Relaxed structures from a DFT study of In on Ga's site at the threading mixed (a+c) dislocation in GaN (P63mc)

They can include metastable forms and reference structures, such as a clean host or a free molecule. Learned potentials proposed many of the starting structures, and made any amorphous part.

The defect in the dipole's cell (Ga335InN336, charge -1, net moment 1 μB), relaxed in r2SCAN:
672
Lattice="19.2073 -19.3712 2.4399 18.9034 19.3712 -3.2153 0 0 10.3674" pbc="T T T"
N 16.969 11.996 -1.857
N 21.714 9.216 -1.77
N 23.345 11.995 -1.784
N 20.18 11.986 -1.745
N 15.539 14.838 -1.725
Ga 13.68 10.177 -1.573
N 18.762 14.772 -1.624
N 21.943 14.763 -1.619
Ga 28.042 7.448 -1.502
Ga 26.452 10.162 -1.365
N 20.65 17.54 -1.407
N 17.478 17.579 -1.402
Ga 16.896 10.125 -1.274
Ga 15.35 12.947 -1.296
Ga 24.914 7.424 -1.197
Ga 23.302 10.159 -1.173
Ga 24.944 12.915 -1.176
Ga 26.62 4.715 -1.124
Ga 18.547 7.356 -1.141
Ga 21.758 7.39 -1.083
Ga 20.117 10.136 -1.141
Ga 18.582 12.902 -1.11
Ga 21.782 12.908 -1.076
Ga 17.183 15.703 -0.95
Ga 20.334 4.617 -0.914
Ga 23.51 4.649 -0.938
Ga 20.381 15.675 -0.913
Ga 28.594 2.084 -0.794
Ga 25.458 1.912 -0.699
Ga 19.1 18.456 -0.685
Ga 35.373 1.015 -0.594
Ga 32.212 1.275 -0.598
Ga 19.138 1.828 -0.628
Ga 22.299 1.868 -0.637
Ga 30.338 -0.521 -0.49
Ga 27.368 -0.814 -0.355
N 32.568 4.79 -0.358
Ga 24.217 -0.888 -0.336
N 7.082 4.637 -0.282
Ga 12.852 0.541 -0.128
Ga 34.173 3.796 -0.098
N 10.357 4.574 -0.117
N 8.857 7.384 -0.077
Ga 9.888 0.842 0.032
Ga 6.742 0.914 0.045
N 31.342 -4.374 0.128
Ga 3.582 0.923 0.064
N 10.513 10.181 0.063
Ga 29.498 -3.576 0.22
N 12.12 7.319 0.207
Ga 16.788 -3.796 0.315
Ga 5.449 3.696 0.267
Ga 8.659 3.665 0.33
N 29.556 4.796 0.276
N 13.724 4.408 0.403
Ga 7.208 6.466 0.447
N 27.981 7.47 0.438
N 13.724 10.175 0.402
Ga 11.931 3.579 0.555
Ga 10.429 6.415 0.63
N 15.33 7.286 0.585
N 26.408 10.183 0.579
Ga 31.288 -6.288 0.657
N 12.204 -4.772 0.729
Ga 31.192 4.071 0.728
N 24.892 7.419 0.748
N 16.92 10.13 0.693
N 15.379 12.972 0.671
Ga 15.396 -6.586 0.835
N 26.595 4.689 0.818
N 18.566 7.336 0.822
Ga 12.08 9.208 0.844
N 20.118 10.139 0.816
N 23.281 10.168 0.777
N 24.899 12.947 0.772
N 10.644 -7.437 0.889
N 17.126 4.508 0.923
Ga 29.607 6.601 0.892
N 21.76 7.378 0.871
N 18.578 12.922 0.85
N 21.756 12.931 0.877
N 20.36 4.585 1.046
N 23.521 4.625 1.013
Ga 13.675 6.295 1.01
Ga 13.687 12.062 1.046
N 17.144 15.735 1.004
N 20.34 15.71 1.041
Ga 13.843 -9.269 1.078
N 33.515 -1.631 1.07
Ga 28.019 9.272 1.067
N 7.554 -7.388 1.242
Ga 13.845 -4.06 1.188
Ga 33.136 -3.534 1.245
N 28.645 2.005 1.158
Ga 15.274 9.184 1.181
Ga 12.276 -6.584 1.339
N 9.231 -4.667 1.272
N 32.235 1.348 1.343
N 16.008 1.641 1.348
N 19.164 1.784 1.331
N 22.327 1.837 1.32
N 25.489 1.877 1.259
Ga 26.503 6.531 1.318
Ga 24.879 9.25 1.346
N 19.056 18.499 1.269
N 30.307 -0.541 1.439
N 35.371 1.044 1.364
Ga 28.197 3.833 1.412
Ga 16.95 6.407 1.4
Ga 18.507 9.207 1.407
Ga 16.929 11.992 1.366
Ga 23.343 11.993 1.45
Ga 15.427 14.818 1.431
Ga 10.692 -9.24 1.505
N 6.171 -4.608 1.505
Ga 20.187 6.456 1.548
Ga 23.37 6.482 1.521
Ga 21.716 9.229 1.46
Ga 20.159 11.982 1.481
N 11.205 -1.986 1.565
N 24.231 -0.921 1.617
N 27.365 -0.851 1.594
Ga 15.598 3.517 1.579
Ga 21.913 14.749 1.609
Ga 18.711 14.751 1.589
N 8.067 -1.85 1.689
N 14.762 -1.365 1.702
N 17.897 -1.054 1.718
N 21.072 -0.961 1.653
Ga 18.806 3.657 1.74
Ga 25.136 3.734 1.68
Ga 9.166 -6.505 1.786
N 4.91 -1.831 1.772
Ga 35.165 -0.845 1.794
N 12.833 0.569 1.802
Ga 21.994 3.702 1.766
N 34.145 3.874 1.835
Ga 17.437 17.54 1.822
Ga 20.613 17.517 1.818
Ga 10.834 -3.823 1.853
N 23.011 -3.708 1.926
N 26.207 -3.673 1.945
Ga 32.125 -0.584 1.917
N 19.861 -3.746 2.012
N 3.604 0.945 2.019
N 6.765 0.94 1.999
N 9.902 0.882 1.984
Ga 23.964 0.952 2.036
Ga 27.149 1.032 1.978
Ga 30.35 1.445 2.029
N 23.076 -14.723 2.128
N 24.804 -6.462 2.148
Ga 7.774 -3.708 2.141
N 29.46 -3.567 2.15
Ga 17.666 0.835 2.099
Ga 20.801 0.914 2.071
Ga 33.851 2.018 2.148
N 19.912 -14.709 2.203
N 24.826 -11.972 2.245
N 21.614 -6.486 2.178
Ga 14.654 0.58 2.247
N 5.47 3.717 2.224
N 21.631 -11.976 2.271
N 23.263 -9.226 2.25
N 26.478 -9.207 2.298
N 28.042 -6.415 2.277
N 16.765 -3.88 2.252
Ga 4.643 -3.69 2.267
Ga 29.037 -1.672 2.332
N 8.688 3.697 2.292
N 16.79 -14.646 2.401
N 18.476 -11.963 2.44
N 20.089 -9.244 2.358
N 18.468 -6.536 2.37
Ga 19.549 -1.88 2.432
Ga 22.707 -1.837 2.369
Ga 25.87 -1.792 2.354
Ga 12.88 -1.398 2.405
Ga 9.711 -1.002 2.388
N 7.224 6.477 2.406
Ga 19.628 -18.44 2.547
Ga 16.389 -2.033 2.53
Ga 3.36 -0.921 2.505
Ga 6.53 -0.929 2.459
N 11.962 3.596 2.512
N 31.069 3.772 2.544
N 16.934 -9.253 2.623
N 31.335 -6.351 2.62
Ga 24.645 -4.585 2.64
N 10.463 6.427 2.596
Ga 21.483 -15.679 2.735
Ga 21.478 -4.621 2.677
Ga 27.877 -4.512 2.747
Ga 11.566 1.703 2.713
Ga 2.053 1.849 2.749
Ga 8.39 1.819 2.727
Ga 5.219 1.85 2.719
N 15.334 -11.931 2.764
Ga 23.23 -7.371 2.83
N 15.336 -6.558 2.774
N 29.544 6.541 2.831
N 12.116 9.194 2.818
Ga 18.35 -15.659 2.856
Ga 20.066 -12.912 2.949
Ga 23.223 -12.906 2.853
Ga 21.694 -10.151 2.935
Ga 24.87 -10.127 2.899
Ga 20.084 -7.408 2.946
Ga 26.434 -7.333 2.872
Ga 18.382 -4.682 2.854
Ga 7.099 4.61 2.94
Ga 32.674 4.689 2.888
Ga 28.078 -10.122 3.014
N 13.785 -9.238 3.018
N 13.725 -3.778 3.006
N 13.738 6.299 2.989
N 27.97 9.243 3.008
N 13.716 12.083 3.015
Ga 18.55 -10.159 3.122
Ga 29.673 -7.292 3.092
Ga 10.362 4.534 3.096
Ga 8.842 7.368 3.141
Ga 16.94 -12.879 3.19
N 12.202 -11.893 3.211
Ga 16.965 -7.438 3.237
Ga 31.255 -4.465 3.248
N 33.078 -3.553 3.224
N 15.308 9.18 3.152
N 12.213 -6.526 3.278
Ga 15.315 -4.72 3.33
N 28.097 3.744 3.349
N 26.447 6.489 3.262
N 24.853 9.233 3.293
Ga 10.465 10.169 3.28
N 16.957 12.009 3.332
N 10.636 -9.206 3.447
N 16.978 6.385 3.366
Ga 12.081 7.305 3.417
N 18.525 9.202 3.368
N 21.712 9.217 3.413
N 20.178 11.988 3.439
N 23.344 11.995 3.4
N 15.552 14.882 3.416
Ga 15.412 -10.141 3.455
N 15.54 3.523 3.519
Ga 29.7 4.743 3.521
N 20.178 6.431 3.506
N 23.337 6.451 3.472
N 18.773 14.774 3.549
Ga 13.83 -12.8 3.61
N 25.066 3.684 3.627
Ga 13.762 4.426 3.639
Ga 13.673 10.188 3.612
N 21.946 14.763 3.562
Ga 13.838 -7.444 3.675
N 9.106 -6.463 3.729
N 35.11 -0.818 3.74
N 18.765 3.626 3.699
N 21.943 3.66 3.72
Ga 28.042 7.447 3.682
N 10.738 -3.739 3.789
Ga 15.295 7.304 3.795
Ga 26.452 10.162 3.818
N 20.654 17.543 3.774
N 17.487 17.592 3.783
Ga 12.264 -10.108 3.878
N 32.085 -0.578 3.853
N 27.074 0.981 3.937
Ga 16.89 10.133 3.909
Ga 15.335 12.986 3.877
Ga 12.351 -4.727 3.975
N 17.616 0.793 4.049
N 20.744 0.865 4.025
N 23.895 0.902 3.992
N 30.286 1.344 3.967
Ga 18.545 7.359 4.042
Ga 24.913 7.425 3.986
Ga 20.116 10.137 4.041
Ga 23.301 10.159 4.011
Ga 24.943 12.915 4.007
Ga 10.709 -7.417 4.134
N 7.707 -3.659 4.087
N 33.841 2.092 4.096
Ga 17.082 4.563 4.136
Ga 26.62 4.715 4.059
Ga 21.757 7.391 4.101
Ga 18.581 12.906 4.074
Ga 21.781 12.909 4.107
N 4.591 -3.65 4.218
N 14.617 0.551 4.18
Ga 23.508 4.65 4.245
Ga 17.218 15.713 4.229
N 22.645 -1.888 4.323
N 25.802 -1.843 4.308
Ga 33.451 -1.765 4.263
N 28.942 -1.746 4.283
N 12.825 -1.324 4.341
N 9.652 -0.951 4.348
Ga 20.332 4.619 4.269
Ga 20.39 15.677 4.268
N 19.492 -1.935 4.387
N 6.473 -0.883 4.414
Ga 28.59 2.081 4.389
N 19.642 -18.414 4.503
Ga 7.578 -7.387 4.483
Ga 9.258 -4.692 4.516
N 16.384 -2.112 4.481
N 3.31 -0.879 4.458
Ga 22.295 1.87 4.546
Ga 25.451 1.915 4.483
Ga 19.111 18.463 4.5
N 21.413 -4.665 4.628
N 24.579 -4.626 4.596
Ga 35.337 0.975 4.579
Ga 32.202 1.253 4.587
Ga 15.984 1.72 4.57
Ga 19.136 1.829 4.556
N 21.498 -15.658 4.688
Ga 6.16 -4.623 4.74
N 27.774 -4.57 4.697
Ga 30.309 -0.535 4.701
N 11.503 1.784 4.671
N 2.006 1.891 4.702
N 5.175 1.891 4.673
N 8.351 1.865 4.683
N 18.349 -15.633 4.805
N 23.228 -12.894 4.807
N 23.197 -7.393 4.783
N 26.413 -7.361 4.833
N 18.298 -4.74 4.798
Ga 11.152 -2.072 4.799
Ga 24.201 -0.885 4.846
Ga 27.334 -0.806 4.824
N 32.569 4.785 4.824
N 20.054 -12.899 4.898
N 21.673 -10.153 4.885
N 24.865 -10.132 4.856
N 20.032 -7.431 4.893
Ga 8.033 -1.883 4.916
Ga 14.732 -1.281 4.94
Ga 17.876 -0.991 4.941
Ga 21.046 -0.922 4.88
N 7.08 4.635 4.902
N 28.085 -10.141 4.978
Ga 4.877 -1.852 5
N 16.909 -12.857 5.132
N 18.512 -10.16 5.067
N 29.655 -7.359 5.056
N 30.937 -4.555 5.075
Ga 12.851 0.541 5.056
Ga 34.169 3.783 5.084
N 10.356 4.573 5.067
N 8.854 7.38 5.108
N 16.894 -7.47 5.179
Ga 19.844 -3.707 5.246
Ga 22.976 -3.676 5.155
Ga 26.142 -3.637 5.175
Ga 9.886 0.842 5.216
Ga 3.575 0.921 5.247
Ga 6.739 0.913 5.229
Ga 18.105 -17.498 5.268
N 15.195 -4.811 5.267
Ga 29.344 -3.571 5.307
N 10.503 10.17 5.253
Ga 19.958 -14.752 5.438
Ga 23.108 -14.752 5.357
N 15.356 -10.157 5.396
Ga 21.611 -6.461 5.41
Ga 24.782 -6.435 5.372
N 12.12 7.318 5.391
N 13.764 -12.837 5.549
Ga 21.659 -11.99 5.505
Ga 24.834 -11.982 5.471
Ga 23.268 -9.218 5.48
Ga 26.463 -9.201 5.519
Ga 27.998 -6.389 5.488
Ga 16.784 -3.796 5.499
Ga 5.446 3.695 5.45
Ga 8.657 3.665 5.513
N 29.558 4.795 5.459
Ga 16.86 -14.704 5.642
Ga 20.115 -9.238 5.595
N 13.763 -7.479 5.615
Ga 18.489 -6.508 5.611
N 13.724 4.407 5.587
Ga 7.206 6.464 5.631
N 27.982 7.469 5.622
N 13.731 10.173 5.585
Ga 18.526 -11.985 5.679
Ga 11.93 3.579 5.739
N 12.202 -10.136 5.817
Ga 31.209 -6.311 5.821
Ga 10.429 6.415 5.813
N 15.331 7.285 5.768
N 26.409 10.183 5.762
N 15.39 12.998 5.849
Ga 16.982 -9.265 5.865
N 12.203 -4.772 5.913
Ga 31.193 4.067 5.911
N 24.892 7.419 5.932
N 16.921 10.129 5.875
Ga 15.401 -11.97 6.005
Ga 15.394 -6.586 6.019
N 26.594 4.691 6.001
N 18.566 7.335 6.006
Ga 12.082 9.209 6.025
N 20.12 10.136 5.999
N 23.282 10.167 5.961
N 18.589 12.922 6.034
N 24.902 12.946 5.956
N 10.643 -7.437 6.073
N 17.126 4.508 6.107
Ga 29.608 6.6 6.076
N 21.76 7.377 6.055
N 21.762 12.929 6.061
N 33.545 -1.581 6.227
N 20.359 4.585 6.229
N 23.52 4.626 6.196
Ga 13.675 6.295 6.194
Ga 13.69 12.066 6.218
N 17.24 15.745 6.188
N 20.374 15.713 6.223
Ga 13.842 -9.27 6.262
N 28.642 2.009 6.341
Ga 28.02 9.271 6.25
N 7.554 -7.388 6.426
Ga 13.844 -4.06 6.372
N 25.483 1.882 6.441
Ga 15.276 9.182 6.363
Ga 12.272 -11.933 6.454
Ga 12.275 -6.584 6.522
N 9.231 -4.667 6.456
N 35.378 1.071 6.535
N 32.235 1.362 6.523
N 16.007 1.641 6.532
N 19.163 1.784 6.515
N 22.324 1.838 6.503
Ga 26.503 6.532 6.502
Ga 24.88 9.249 6.53
Ga 16.934 11.991 6.54
N 19.086 18.51 6.453
N 30.306 -0.525 6.628
Ga 28.197 3.836 6.594
Ga 16.95 6.406 6.583
Ga 18.509 9.206 6.59
Ga 21.718 9.227 6.644
Ga 23.346 11.991 6.633
Ga 10.692 -9.241 6.689
N 6.172 -4.608 6.688
Ga 33.345 -3.43 6.692
N 11.205 -1.986 6.749
Ga 20.187 6.455 6.732
Ga 23.37 6.482 6.705
Ga 20.165 11.977 6.664
Ga 15.577 14.813 6.688
N 21.069 -0.961 6.837
N 24.224 -0.919 6.801
N 27.343 -0.83 6.772
Ga 15.598 3.516 6.763
Ga 18.766 14.749 6.781
Ga 21.933 14.747 6.795
N 8.067 -1.85 6.872
N 14.761 -1.365 6.886
N 17.895 -1.054 6.902
Ga 18.806 3.657 6.924
Ga 21.994 3.702 6.95
Ga 25.134 3.737 6.864
Ga 9.166 -6.505 6.969
Ga 10.834 -3.823 7.037
N 4.911 -1.83 6.954
Ga 35.189 -0.806 6.973
N 12.833 0.57 6.986
N 34.145 3.88 7.018
Ga 20.632 17.519 7.004
Ga 17.474 17.553 7.005
N 23.001 -3.708 7.111
N 26.178 -3.667 7.137
Ga 32.13 -0.574 7.096
N 18.053 -17.452 7.219
N 19.857 -3.747 7.197
N 29.339 -3.502 7.242
N 3.605 0.947 7.202
N 6.765 0.941 7.183
N 9.901 0.882 7.167
Ga 23.962 0.954 7.22
Ga 27.143 1.045 7.163
Ga 30.353 1.457 7.213
N 23.072 -14.725 7.312
N 24.798 -6.461 7.331
Ga 7.775 -3.708 7.324
Ga 17.665 0.835 7.283
Ga 20.8 0.914 7.256
Ga 33.854 2.025 7.334
N 19.904 -14.717 7.387
N 24.824 -11.973 7.429
N 23.261 -9.228 7.434
N 21.611 -6.487 7.362
N 16.763 -3.881 7.436
Ga 4.646 -3.69 7.449
Ga 14.654 0.58 7.43
N 5.472 3.72 7.408
N 21.628 -11.98 7.455
N 20.088 -9.246 7.542
N 26.476 -9.207 7.482
N 28.036 -6.403 7.46
Ga 25.864 -1.787 7.54
Ga 29.009 -1.637 7.503
N 8.688 3.699 7.476
N 16.784 -14.654 7.584
N 18.473 -11.967 7.624
N 18.466 -6.537 7.554
Ga 19.547 -1.88 7.617
Ga 22.704 -1.837 7.554
Ga 12.88 -1.397 7.589
Ga 9.711 -1.001 7.572
Ga 6.531 -0.928 7.642
N 7.229 6.485 7.591
Ga 19.614 -18.447 7.73
Ga 16.388 -2.033 7.714
Ga 3.364 -0.919 7.688
N 11.962 3.598 7.696
N 31.069 3.775 7.729
N 16.934 -9.255 7.807
N 31.319 -6.412 7.796
Ga 24.634 -4.586 7.828
N 10.464 6.43 7.78
Ga 21.479 -15.682 7.918
N 15.334 -11.934 7.948
Ga 21.473 -4.622 7.862
Ga 27.863 -4.498 7.927
Ga 11.566 1.703 7.897
Ga 8.39 1.82 7.91
Ga 2.057 1.853 7.932
Ga 5.22 1.852 7.902
Ga 18.34 -15.673 8.037
Ga 23.222 -12.908 8.036
Ga 23.228 -7.373 8.013
N 15.336 -6.559 7.958
Ga 18.379 -4.682 8.038
N 29.544 6.543 8.014
N 12.12 9.197 7.999
Ga 20.062 -12.917 8.132
Ga 21.693 -10.153 8.119
Ga 24.868 -10.127 8.082
Ga 20.082 -7.41 8.13
Ga 26.433 -7.331 8.05
Ga 7.101 4.614 8.124
Ga 32.675 4.692 8.072
Ga 28.073 -10.127 8.2
N 13.785 -9.239 8.202
N 13.725 -3.778 8.19
N 13.738 6.3 8.172
N 27.97 9.244 8.191
N 13.741 12.063 8.196
Ga 18.549 -10.162 8.306
Ga 29.668 -7.301 8.273
In 31.316 -4.257 8.264
Ga 10.362 4.536 8.279
Ga 8.848 7.379 8.325
N 15.314 9.173 8.337
Ga 16.938 -12.884 8.374
N 12.203 -11.895 8.394
Ga 16.965 -7.439 8.42
N 26.447 6.489 8.446
N 12.214 -6.527 8.462
Ga 15.315 -4.721 8.514
N 28.098 3.745 8.532
N 24.853 9.233 8.477
Ga 10.487 10.194 8.463
Ga 15.412 -10.143 8.639
N 10.637 -9.207 8.63
N 33.434 -3.353 8.619
N 16.98 6.383 8.55
Ga 12.08 7.306 8.6
N 18.529 9.197 8.551
N 15.54 3.523 8.702
Ga 29.7 4.745 8.705
N 20.18 6.43 8.689
N 23.338 6.45 8.655
Ga 13.831 -12.804 8.793
N 25.068 3.683 8.811
Ga 13.762 4.426 8.822
Ga 13.838 -7.446 8.859
N 9.108 -6.463 8.912
N 35.193 -0.737 8.924
N 18.766 3.624 8.883
N 21.945 3.658 8.904
N 10.739 -3.739 8.972
N 32.125 -0.55 9.032
Ga 15.297 7.3 8.979
Ga 12.265 -10.109 9.061
N 27.084 0.979 9.124
Ga 12.352 -4.728 9.159
N 17.618 0.792 9.233
N 20.748 0.864 9.209
N 23.902 0.9 9.176
N 30.295 1.357 9.153
Ga 10.71 -7.418 9.317
N 7.712 -3.659 9.27
N 33.856 2.109 9.285
Ga 17.083 4.562 9.32
N 4.604 -3.649 9.4
N 14.618 0.551 9.363
N 22.658 -1.888 9.509
N 25.83 -1.842 9.496
N 28.988 -1.748 9.468
Ga 33.568 -1.639 9.491
N 12.827 -1.325 9.525
N 9.655 -0.95 9.531
N 19.498 -1.935 9.571
N 3.323 -0.876 9.642
N 6.478 -0.882 9.598
N 19.645 -18.408 9.686
Ga 7.58 -7.388 9.667
Ga 9.261 -4.692 9.7
N 16.387 -2.112 9.665
N 21.429 -4.662 9.814
N 24.623 -4.62 9.787
Ga 15.986 1.719 9.753
N 21.499 -15.655 9.871
Ga 6.168 -4.624 9.924
N 27.908 -4.55 9.903
N 11.504 1.785 9.855
N 2.016 1.896 9.885
N 5.181 1.892 9.857
N 8.353 1.866 9.867
N 18.351 -15.625 9.985
N 23.23 -12.89 9.99
N 24.872 -10.125 10.04
N 23.207 -7.388 9.967
N 26.434 -7.348 10.016
N 18.305 -4.739 9.982
Ga 11.154 -2.072 9.982
N 20.056 -12.895 10.081
N 21.677 -10.149 10.069
N 20.037 -7.428 10.077
Ga 8.037 -1.883 10.1
Ga 14.735 -1.281 10.124
Ga 17.88 -0.992 10.124
Ga 21.054 -0.923 10.064
N 28.099 -10.121 10.166
N 29.707 -7.299 10.249
Ga 4.885 -1.852 10.184
N 16.91 -12.854 10.315
N 18.514 -10.158 10.25
Ga 22.999 -3.676 10.339
Ga 18.111 -17.486 10.449
N 16.896 -7.468 10.363
Ga 19.853 -3.707 10.429
Ga 26.204 -3.634 10.357
Ga 23.11 -14.749 10.541
N 15.198 -4.811 10.451
Ga 19.96 -14.747 10.621
N 15.357 -10.156 10.58
Ga 21.617 -6.46 10.594
Ga 24.795 -6.432 10.558
N 13.765 -12.835 10.732
Ga 21.662 -11.987 10.688
Ga 24.837 -11.977 10.655
Ga 23.272 -9.214 10.664
Ga 26.47 -9.193 10.704
Ga 28.021 -6.386 10.682
Ga 16.861 -14.701 10.825
Ga 20.117 -9.236 10.778
N 13.764 -7.478 10.799
Ga 18.492 -6.508 10.794
Ga 18.527 -11.983 10.863
N 12.203 -10.135 11.001
Ga 16.983 -9.264 11.049
Ga 15.402 -11.968 11.189
Ga 12.272 -11.932 11.637
N 18.078 -17.426 12.404
